Relaxed point defects in Ga2Te5 (C2/m)

Each is one defect in a periodic cell, named by the atoms that it adds and removes. Nearby atoms may have rearranged, and its site needn't be the most stable one. Unless it was free, the lattice is the bulk crystal's, which may come from another functional.

Ga in place of one Te atom (Ga15Te34, charge +4, atomic moments summing to 0.6 μB), loosely relaxed in r2SCAN+rVV10:
49
Lattice="-5.8687 0 8.0405 7.4956 0 8.0354 -6.6822 14.6023 0.0026" pbc="T T T"
Ga -0.254 3.173 2.432
Ga -6.958 11.427 2.448
Ga -1.289 0.009 2.862
Te -4.626 12.443 3.074
Ga -0.661 6.462 3.35
Te -4.654 8.256 3.272
Ga -5.81 14.593 4.274
Te -1.075 4.209 4.715
Ga 1.6 4.185 4.843
Te -7.744 10.419 4.761
Ga -5.067 10.423 4.826
Ga -5.122 6.184 4.889
Te -1.15 8.437 5.017
Te -1.157 12.567 5.026
Te 2.252 0.022 6.54
Te -3.892 10.522 7.114
Te -3.914 2.114 7.228
Te 2.716 4.068 7.161
Te -3.902 6.234 7.203
Te 2.737 8.333 7.249
Te -10.603 12.488 7.221
Te 0.658 2.008 8.045
Te -5.925 4.453 8.065
Te -5.831 8.562 8.126
Te 0.717 10.128 8.087
Te -5.826 12.613 8.131
Te -12.388 14.598 8.052
Te 0.757 6.018 8.151
Te -7.792 6.426 9.121
Te -7.758 10.483 9.116
Te -7.844 14.551 9.131
Te 5.364 1.922 9.249
Te -1.154 4.121 9.19
Te -1.16 8.208 9.17
Te -1.331 12.691 9.266
Te -3.802 2.148 11.142
Te 2.757 4.118 11.298
Te -3.825 6.352 11.328
Te -3.887 10.477 11.327
Ga 0.077 0.02 11.411
Te 2.797 0.019 11.424
Ga 0.14 8.161 11.421
Ga -6.567 10.531 11.425
Ga 0.084 4.091 11.462
Ga 2.346 2.104 13.005
Ga -4.312 8.413 12.956
Ga -4.324 12.522 12.994
Te -0.356 2.047 13.099
Te -0.324 6.188 13.101
